Relaxed surfaces of FePd (P4/nmm)

Miller indices refer to the conventional cell with roughly a = 2.8 Å, c = 7.2 Å. A slab's termination, or an adsorbate's site, needn't be the most stable one. Unless it was free, the lattice is the bulk crystal's, which may come from another functional.

A (001) slab with CO added as an adsorbate (CFe20OPd20, net moment 66 μB), relaxed in RPBE with the first 20 atoms held:
42
Lattice="2.9009 5.8018 0 -5.8018 2.9009 0 0 0 25.8777" pbc="T T F"
Pd -3.626 2.176 5.874
Pd -0.725 2.176 5.874
Pd -3.626 5.077 5.874
Pd -0.725 5.077 5.874
Pd 2.176 5.077 5.874
Fe -5.077 3.626 7.501
Fe -2.176 3.626 7.501
Fe 0.725 3.626 7.501
Fe -2.176 6.527 7.501
Fe 0.725 6.527 7.501
Fe -3.626 2.176 9.024
Fe -0.725 2.176 9.024
Fe -3.626 5.077 9.024
Fe -0.725 5.077 9.024
Fe 2.176 5.077 9.024
Pd -5.077 3.626 10.666
Pd -2.176 3.626 10.666
Pd 0.725 3.626 10.666
Pd -2.176 6.527 10.666
Pd 0.725 6.527 10.666
Pd -3.624 2.176 12.721
Pd -0.725 2.173 12.716
Pd -3.628 5.07 12.721
Pd -0.726 5.073 12.717
Pd 2.177 5.074 12.717
Fe -5.084 3.624 14.365
Fe -2.168 3.62 14.365
Fe 0.729 3.624 14.355
Fe -2.176 6.523 14.355
Fe 0.722 6.521 14.354
Fe -3.629 2.144 15.862
Fe -0.727 2.171 15.882
Fe -3.622 5.098 15.861
Fe -0.712 5.061 15.881
Fe 2.165 5.083 15.882
Pd 0.703 3.629 17.507
Pd -2.175 6.52 17.494
Pd 0.748 6.512 17.507
Pd -5.011 3.623 17.605
Pd -2.241 3.619 17.605
C -3.626 3.609 19.136
O -3.63 3.606 20.307

A (001) slab with CO added as an adsorbate (CFe20OPd20, net moment 66.4 μB), relaxed in RPBE with the first 20 atoms held:
42
Lattice="2.9009 5.8018 0 -5.8018 2.9009 0 0 0 25.8777" pbc="T T F"
Pd -3.626 2.176 5.874
Pd -0.725 2.176 5.874
Pd -3.626 5.077 5.874
Pd -0.725 5.077 5.874
Pd 2.176 5.077 5.874
Fe -5.077 3.626 7.501
Fe -2.176 3.626 7.501
Fe 0.725 3.626 7.501
Fe -2.176 6.527 7.501
Fe 0.725 6.527 7.501
Fe -3.626 2.176 9.024
Fe -0.725 2.176 9.024
Fe -3.626 5.077 9.024
Fe -0.725 5.077 9.024
Fe 2.176 5.077 9.024
Pd -5.077 3.626 10.666
Pd -2.176 3.626 10.666
Pd 0.725 3.626 10.666
Pd -2.176 6.527 10.666
Pd 0.725 6.527 10.666
Pd -3.631 2.185 12.713
Pd -0.721 2.168 12.714
Pd -3.635 5.073 12.714
Pd -0.725 5.077 12.709
Pd 2.184 5.082 12.714
Fe -2.171 3.625 14.341
Fe 0.727 3.631 14.341
Fe -2.178 6.523 14.341
Fe 0.721 6.53 14.341
Fe -5.077 3.627 14.403
Fe -3.615 2.157 15.854
Fe -0.737 2.197 15.854
Fe -3.606 5.089 15.854
Fe -0.726 5.078 15.867
Fe 2.156 5.066 15.854
Pd -2.177 3.628 17.478
Pd 0.725 3.626 17.477
Pd -2.175 6.528 17.479
Pd 0.726 6.528 17.478
Pd -5.076 3.626 17.598
C -5.092 3.657 19.525
O -5.1 3.67 20.679
